Relaxed structures from a DFT study of Cl on C's site next to Mg on Si's site in SiC (P63mc); 4H polytype

They can include metastable forms, forms that only their symmetry keeps from distorting, and reference structures, such as a clean host or a free molecule. Many lattices were held, and may come from another functional. Learned potentials proposed many of the starting structures, and made any amorphous part.

A supercell with the defect (47 C, 1 Cl, 1 Mg and 47 Si atoms, charge -1), relaxed in r2SCAN:
96
Lattice="9.2337 5.3311 0 -9.2337 5.3311 0 0 5.3311 10.0772" pbc="T T T"
Si 4.597 2.72 0.036
Si -6.115 5.335 -0.001
Si 3.096 5.301 0.03
Si -1.546 7.99 0.002
Si 1.567 7.978 0.006
Mg -1.55 2.989 0.095
Si 0.296 10.5 0.116
Si 5.56 4.996 0.261
C 1.54 2.664 1.891
C -6.155 5.324 1.891
C -3.073 5.324 1.884
C -0.007 5.329 1.886
C 3.032 5.348 1.921
C -4.625 7.952 1.923
C -1.542 7.999 1.892
C 1.539 7.995 1.897
C 4.618 7.992 1.889
C 0.019 10.659 1.915
C 6.185 5.354 1.963
C -1.534 2.665 2.094
Si -0.005 1.798 2.545
Si -4.609 4.438 2.511
Si -1.539 4.434 2.543
Si 1.528 4.447 2.521
Si 4.592 4.43 2.458
Si -6.16 7.094 2.529
Si -3.087 7.092 2.517
Si 0.002 7.099 2.511
Si 3.077 7.102 2.525
Si -1.537 9.777 2.523
Si 1.565 9.758 2.538
Si 6.173 7.124 2.552
C 1.542 4.431 4.417
C -1.538 4.466 4.44
C -6.164 7.099 4.418
C -3.075 7.112 4.412
C 0.002 7.109 4.406
C 3.082 7.105 4.417
C 6.135 7.107 4.443
C -4.625 9.765 4.402
C -1.532 9.785 4.412
C 1.545 9.766 4.421
C 4.612 9.77 4.409
C 0.021 12.428 4.437
Si -3.093 5.333 5.01
Si 0.017 5.328 5.007
Si 3.088 5.325 5.032
Si -4.626 8.004 5.021
Si -1.538 8.018 5.009
Si 1.547 7.989 5.03
Si 4.614 7.994 5.049
Si 7.695 7.994 5.021
Si -3.095 10.666 5.031
Si 0.007 10.667 5.045
Si 3.077 10.663 5.044
Si -7.691 7.988 5.05
C 0.02 5.328 6.909
C -4.629 7.995 6.898
C -1.539 8.026 6.914
C 1.546 7.989 6.902
C 4.616 8.01 6.929
C -6.15 10.666 6.927
C -3.078 10.675 6.909
C 0.002 10.672 6.914
C 3.076 10.662 6.926
C 6.139 10.663 6.909
C -1.533 13.332 6.918
C 1.543 13.334 6.934
Si -1.537 6.234 7.239
Si 1.558 6.232 7.548
Si -6.153 8.89 7.566
Si -3.123 8.913 7.563
Si 0.039 8.91 7.567
Si 3.072 8.885 7.565
Si 6.161 8.879 7.559
Si -4.613 11.566 7.57
Si -1.539 11.55 7.553
Si 1.539 11.555 7.573
Si 4.602 11.572 7.557
Si 0.002 14.206 7.551
Cl -1.544 6.146 9.43
C 1.571 6.231 9.449
C 6.181 8.844 9.426
C 3.075 8.871 9.434
C -3.268 9.001 9.368
C 0.177 8.99 9.371
C -1.536 11.556 9.449
C 4.575 11.602 9.424
C -6.185 8.898 9.458
C -4.633 11.606 9.46
C 1.555 11.576 9.458
C 0.009 14.194 9.454
Si -4.627 8.027 10.062
Si 1.544 8.032 10.066
Si -3.112 10.687 10.052
Si 0.035 10.673 10.054

A supercell with the defect (47 C, 1 Cl, 1 Mg and 47 Si atoms, charge -1), relaxed in HSE06:
96
Lattice="9.2337 5.3311 0 -9.2337 5.3311 0 0 5.3311 10.0772" pbc="T T T"
Si 4.598 2.718 0.035
Si 3.094 5.302 0.029
Si -1.546 7.99 0.002
Si 1.567 7.977 0.006
Mg -1.551 2.99 0.097
Si 0.295 10.501 0.114
Si 5.559 4.996 0.262
C 1.541 2.664 1.891
C -6.155 5.324 1.891
C -3.073 5.324 1.884
C -0.008 5.329 1.886
C 3.033 5.349 1.921
C -4.625 7.953 1.923
C -1.542 7.999 1.893
C 1.538 7.996 1.897
C 4.618 7.992 1.889
C 0.02 10.659 1.915
C 6.184 5.354 1.965
C -1.534 2.665 2.099
Si -0.004 1.797 2.546
Si -4.609 4.438 2.51
Si -1.539 4.435 2.546
Si 1.529 4.446 2.521
Si 4.592 4.431 2.46
Si -6.159 7.094 2.528
Si -3.086 7.092 2.517
Si 0.002 7.099 2.511
Si 3.077 7.102 2.525
Si -1.537 9.777 2.524
Si 1.565 9.758 2.54
Si 6.172 7.124 2.554
C 1.543 4.43 4.417
C -1.538 4.467 4.442
C -6.163 7.099 4.418
C -3.075 7.112 4.413
C 0.002 7.109 4.406
C 3.081 7.105 4.417
C 6.135 7.107 4.445
C -4.626 9.764 4.403
C -1.532 9.785 4.412
C 1.545 9.766 4.421
C 4.611 9.77 4.409
C 0.022 12.427 4.438
Si -3.094 5.332 5.01
Si 0.018 5.327 5.006
Si 3.088 5.325 5.032
Si -4.627 8.003 5.02
Si -1.538 8.018 5.009
Si 1.547 7.988 5.03
Si 4.613 7.994 5.049
Si 7.696 7.994 5.019
Si -3.095 10.665 5.03
Si 0.007 10.667 5.045
Si 3.077 10.662 5.043
Si -7.69 7.988 5.05
C 0.021 5.328 6.908
C -4.629 7.995 6.898
C -1.539 8.027 6.913
C 1.546 7.989 6.902
C 4.615 8.01 6.929
C -6.15 10.666 6.927
C -3.078 10.675 6.909
C 0.002 10.672 6.915
C 3.076 10.662 6.926
C 6.139 10.663 6.909
C -1.533 13.332 6.918
C 1.544 13.334 6.934
Si -1.537 6.234 7.237
Si 1.559 6.232 7.548
Si -6.152 8.89 7.566
Si -3.124 8.913 7.561
Si 0.039 8.91 7.565
Si 3.072 8.885 7.565
Si 6.161 8.878 7.559
Si -4.613 11.565 7.569
Si -1.54 11.55 7.553
Si 1.539 11.555 7.573
Si 4.602 11.572 7.558
Si 0.002 14.205 7.55
Cl -1.542 6.139 9.426
C 1.571 6.231 9.449
C 6.18 8.844 9.426
C 3.077 8.872 9.435
C -3.271 9.003 9.367
C 0.179 8.991 9.37
C -1.536 11.556 9.449
C 4.573 11.602 9.424
C -6.187 8.899 9.459
C -4.634 11.606 9.46
C 1.555 11.576 9.458
C 0.01 14.194 9.455
Si -4.629 8.027 10.062
Si 1.547 8.032 10.065
Si -6.114 10.666 10.075
Si -3.113 10.689 10.052
Si 0.035 10.675 10.053

A supercell with the defect (47 C, 1 Cl, 1 Mg and 47 Si atoms, charge -1), relaxed in PBEsol:
96
Lattice="9.2337 5.3311 0 -9.2337 5.3311 0 0 5.3311 10.0772" pbc="T T T"
Si 4.599 2.699 0.027
Si -6.12 5.33 0.002
Si 3.071 5.316 0.02
Si -1.546 7.989 0.005
Si 1.561 7.989 0.01
Mg -1.548 2.985 0.093
Si 0.339 10.476 0.137
Si 5.601 5.019 0.24
C 1.54 2.664 1.891
C -6.152 5.329 1.892
C -3.073 5.326 1.884
C -0.006 5.33 1.885
C 3.046 5.344 1.911
C -4.623 7.968 1.915
C -1.542 7.999 1.894
C 1.538 7.993 1.898
C 4.616 7.994 1.89
C 0.013 10.662 1.927
C 6.173 5.349 1.96
C -1.537 2.665 2.097
Si -0.006 1.794 2.545
Si -4.608 4.443 2.511
Si -1.539 4.439 2.541
Si 1.531 4.447 2.517
Si 4.592 4.433 2.488
Si -6.157 7.097 2.527
Si -3.086 7.094 2.515
Si 0.004 7.099 2.514
Si 3.077 7.101 2.523
Si -1.536 9.779 2.524
Si 1.563 9.76 2.531
Si 6.168 7.125 2.553
C 1.545 4.432 4.414
C -1.538 4.467 4.44
C -6.162 7.1 4.416
C -3.076 7.112 4.411
C 0.002 7.11 4.408
C 3.082 7.103 4.415
C 6.133 7.105 4.442
C -4.625 9.764 4.408
C -1.534 9.785 4.412
C 1.546 9.765 4.419
C 4.612 9.769 4.409
C 0.022 12.428 4.436
Si -3.094 5.332 5.01
Si 0.017 5.329 5.008
Si 3.086 5.326 5.035
Si -7.69 7.989 5.049
Si -4.626 7.999 5.022
Si -1.538 8.017 5.009
Si 1.548 7.989 5.027
Si 4.612 7.994 5.049
Si 7.696 7.993 5.014
Si -3.092 10.666 5.033
Si 0.008 10.666 5.041
Si 3.076 10.662 5.042
C 0.024 5.327 6.911
C -4.629 7.993 6.898
C -1.54 8.029 6.914
C 1.547 7.99 6.901
C 4.613 8.009 6.93
C -6.149 10.664 6.927
C -3.078 10.674 6.91
C 0 10.671 6.912
C 3.073 10.662 6.927
C 6.134 10.661 6.911
C -1.536 13.331 6.914
C 1.543 13.335 6.934
Si -1.538 6.233 7.241
Si 1.559 6.233 7.55
Si -6.152 8.889 7.567
Si -3.122 8.911 7.56
Si 0.038 8.909 7.562
Si 3.071 8.886 7.567
Si 6.16 8.877 7.555
Si -4.613 11.563 7.569
Si -1.54 11.551 7.552
Si 1.534 11.556 7.57
Si 4.599 11.57 7.556
Si -0.001 14.205 7.551
Cl -1.551 6.13 9.435
C 1.579 6.241 9.445
C 6.175 8.844 9.43
C 3.086 8.881 9.443
C -3.272 8.999 9.367
C 0.182 8.992 9.369
C -1.539 11.556 9.449
C 4.566 11.597 9.431
C 0.001 14.188 9.45
C -6.186 8.895 9.456
C -4.633 11.601 9.46
C 1.546 11.582 9.457
Si -4.633 8.029 10.066
Si 1.549 8.031 10.069
Si -3.109 10.686 10.055
Si 0.028 10.675 10.056

A supercell with the defect (47 C, 1 Cl, 1 Mg and 47 Si atoms, charge -1), relaxed in RPBE:
96
Lattice="9.2337 5.3311 0 -9.2337 5.3311 0 0 5.3311 10.0772" pbc="T T T"
Si 4.599 2.707 0.03
Si -6.119 5.332 0.001
Si 3.079 5.312 0.023
Si -1.546 7.988 0.004
Si 1.563 7.986 0.009
Mg -1.55 2.99 0.096
Si 0.329 10.482 0.131
Si 5.585 5.009 0.247
C 1.541 2.663 1.891
C -6.153 5.328 1.892
C -3.073 5.325 1.883
C -0.007 5.329 1.885
C 3.041 5.346 1.915
C -4.623 7.962 1.918
C -1.542 7.999 1.894
C 1.538 7.993 1.898
C 4.617 7.993 1.89
C 0.014 10.662 1.925
C 6.179 5.352 1.961
C -1.536 2.665 2.098
Si -0.005 1.796 2.546
Si -4.608 4.441 2.511
Si -1.539 4.438 2.543
Si 1.529 4.447 2.519
Si 4.593 4.432 2.477
Si -6.158 7.096 2.528
Si -3.086 7.092 2.516
Si 0.003 7.099 2.513
Si 3.077 7.102 2.524
Si -1.536 9.778 2.525
Si 1.564 9.759 2.533
Si 6.169 7.125 2.554
C 1.544 4.431 4.415
C -1.538 4.467 4.441
C -6.163 7.099 4.417
C -3.075 7.112 4.411
C 0.002 7.11 4.407
C 3.082 7.104 4.415
C 6.133 7.105 4.443
C -4.625 9.765 4.404
C -1.534 9.785 4.413
C 1.546 9.766 4.419
C 4.611 9.769 4.408
C 0.022 12.428 4.437
Si -3.094 5.333 5.01
Si 0.017 5.329 5.008
Si 3.087 5.326 5.033
Si -7.69 7.989 5.05
Si -4.626 8 5.021
Si -1.538 8.017 5.01
Si 1.547 7.989 5.027
Si 4.612 7.994 5.049
Si 7.696 7.993 5.014
Si -3.093 10.665 5.032
Si 0.008 10.666 5.042
Si 3.077 10.662 5.042
C 0.024 5.327 6.911
C -4.628 7.994 6.897
C -1.54 8.029 6.916
C 1.546 7.99 6.901
C 4.614 8.009 6.93
C -6.149 10.664 6.926
C -3.078 10.674 6.909
C 0 10.671 6.913
C 3.073 10.662 6.927
C 6.134 10.661 6.911
C -1.535 13.331 6.914
C 1.543 13.334 6.934
Si -1.538 6.233 7.238
Si 1.56 6.233 7.549
Si -6.152 8.889 7.566
Si -3.123 8.912 7.561
Si 0.038 8.909 7.563
Si 3.071 8.885 7.566
Si 6.16 8.877 7.556
Si -4.612 11.563 7.569
Si -1.54 11.551 7.553
Si 1.535 11.555 7.571
Si 4.6 11.57 7.556
Si 0 14.204 7.55
Cl -1.55 6.134 9.435
C 1.577 6.24 9.445
C 6.179 8.844 9.427
C 3.082 8.878 9.44
C -3.271 9 9.367
C 0.18 8.99 9.37
C -1.538 11.555 9.448
C 4.57 11.6 9.427
C 0.002 14.188 9.45
C -6.186 8.897 9.457
C -4.633 11.604 9.46
C 1.55 11.58 9.457
Si -4.632 8.029 10.065
Si 1.547 8.032 10.068
Si -3.111 10.687 10.054
Si 0.03 10.674 10.055

A supercell with the defect (79 C, 1 Cl, 1 Mg and 79 Si atoms, charge -1), relaxed in r2SCAN:
160
Lattice="-6.1558 10.6622 0 7.6948 -2.6655 -10.0772 -12.3116 -5.3311 0" pbc="T T T"
Si -4.62 2.671 -10.069
Si -1.515 2.652 -10.071
Si 0.051 5.325 -10.072
Si -3.061 -5.369 -10.044
Mg 1.535 -2.348 -9.984
Si -7.719 2.71 -10.037
Si -2.794 5.192 -9.962
Si -0.616 -5.672 -9.811
C -6.17 -5.335 -8.188
C -3.13 -5.315 -8.156
C -7.696 -2.661 -8.189
C -4.623 -2.661 -8.189
C -1.539 -2.673 -8.194
C 4.62 -2.666 -8.183
C -9.24 -0.01 -8.19
C -6.151 0.002 -8.192
C -3.075 0.003 -8.192
C 0.001 -0.007 -8.194
C 3.075 -0.002 -8.192
C -7.704 2.613 -8.153
C -10.77 2.663 -8.184
C -4.615 2.672 -8.185
C -1.532 2.664 -8.184
C 1.536 2.658 -8.192
C -3.054 5.329 -8.161
C 0.009 5.329 -8.183
C -6.123 5.352 -8.116
C 1.546 -2.665 -7.98
Si -6.157 -3.558 -7.571
Si -3.083 -3.553 -7.563
Si -7.694 -0.883 -7.569
Si -4.616 -0.887 -7.575
Si -1.536 -0.898 -7.567
Si 4.608 -0.888 -7.558
Si -6.164 1.773 -7.556
Si -3.076 1.775 -7.558
Si 0.003 1.761 -7.558
Si 3.075 1.769 -7.57
Si -7.723 4.43 -7.627
Si 1.543 4.432 -7.56
Si 0.002 7.113 -7.553
Si -4.635 -6.216 -7.549
Si 0.017 -3.541 -7.526
Si 1.54 -0.897 -7.52
Si -9.237 1.762 -7.547
Si -4.619 4.447 -7.544
Si -1.51 4.429 -7.527
Si -3.083 7.132 -7.522
C -7.7 -6.22 -5.657
C -9.244 -3.556 -5.674
C -6.159 -3.555 -5.673
C -3.072 -3.554 -5.667
C -10.778 -0.894 -5.669
C -7.696 -0.881 -5.674
C -4.618 -0.884 -5.676
C -1.537 -0.893 -5.671
C -12.312 1.775 -5.656
C -9.244 1.776 -5.659
C -6.152 1.793 -5.667
C -3.077 1.778 -5.665
C -0.005 1.775 -5.664
C -10.783 4.438 -5.655
C -7.71 4.441 -5.679
C -4.611 4.449 -5.658
C 1.538 -0.865 -5.629
C -1.535 4.438 -5.647
C -6.174 7.102 -5.628
C -3.057 7.098 -5.629
Si -7.712 -2.669 -5.085
Si -4.601 -2.671 -5.089
Si -6.155 0.027 -5.073
Si -3.068 -0.003 -5.051
Si -7.703 2.683 -5.053
Si -9.23 5.324 -5.052
Si -9.237 -5.329 -5.027
Si -6.158 -5.336 -5.044
Si -1.537 -2.667 -5.033
Si -12.309 0 -5.029
Si -9.244 0.002 -5.05
Si -0.004 0.001 -5.033
Si -13.846 2.665 -5.022
Si -10.775 2.664 -5.031
Si -4.612 2.678 -5.04
Si -1.538 2.66 -5.03
Si 1.531 2.664 -5.04
Si -6.173 5.326 -5.043
Si -3.074 5.333 -5.021
Si -4.617 7.996 -5.044
C -10.775 -2.67 -3.156
C -7.707 -2.668 -3.182
C -4.601 -2.668 -3.181
C -9.249 -0.002 -3.18
C -6.155 0.031 -3.167
C -3.066 -0.006 -3.17
C -0.006 -0.003 -3.155
C -7.694 2.679 -3.173
C -4.613 2.678 -3.166
C -12.306 5.335 -3.153
C -9.233 5.339 -3.154
C -9.229 -5.324 -3.145
C -12.316 -0.002 -3.146
C -13.845 2.673 -3.137
C -10.772 2.667 -3.143
C -1.54 2.662 -3.144
C -6.154 5.328 -3.149
C -3.075 5.332 -3.141
C -7.694 7.997 -3.143
C -4.612 7.999 -3.147
Si -6.154 -1.762 -2.847
Si -7.689 -4.45 -2.515
Si -10.781 -4.448 -2.519
Si -12.312 -1.78 -2.502
Si -9.249 -1.761 -2.527
Si -3.06 -1.766 -2.532
Si -13.851 0.894 -2.51
Si -10.778 0.887 -2.51
Si -7.74 0.914 -2.519
Si -4.574 0.914 -2.514
Si -1.533 0.886 -2.509
Si -15.389 3.559 -2.502
Si -12.307 3.557 -2.511
Si -9.23 3.558 -2.521
Si -6.154 3.55 -2.524
Si -3.076 3.559 -2.509
Si -10.767 6.214 -2.531
Si -7.688 6.217 -2.522
Si -4.617 6.221 -2.518
Si -6.147 8.887 -2.519
Cl -6.163 -1.859 -0.652
C -9.281 -1.73 -0.664
C -7.885 0.993 -0.713
C -4.424 0.992 -0.708
C -10.8 -4.464 -0.65
C -12.317 -1.781 -0.615
C -13.855 0.908 -0.621
C -10.817 0.891 -0.62
C -1.502 0.884 -0.616
C -6.154 3.546 -0.63
C -15.394 3.56 -0.614
C -12.307 3.569 -0.62
C -9.252 3.586 -0.627
C -3.056 3.595 -0.619
C -13.831 6.174 -0.649
C -10.751 6.215 -0.623
C -7.683 6.217 -0.623
C -4.619 6.219 -0.622
C -9.188 8.895 -0.627
C -6.138 8.883 -0.624
Si -13.846 -2.663 -0.002
Si -15.382 0.02 -0.003
Si -12.329 -0.005 -0.002
Si -9.254 0.025 -0.019
Si -3.056 0.04 -0.002
Si -16.916 2.665 -0.001
Si -13.855 2.682 -0.004
Si -10.78 2.666 -0.004
Si -7.727 2.672 -0.024
Si -4.577 2.678 -0.022
Si -18.455 5.329 0
Si -6.146 5.318 -0.004
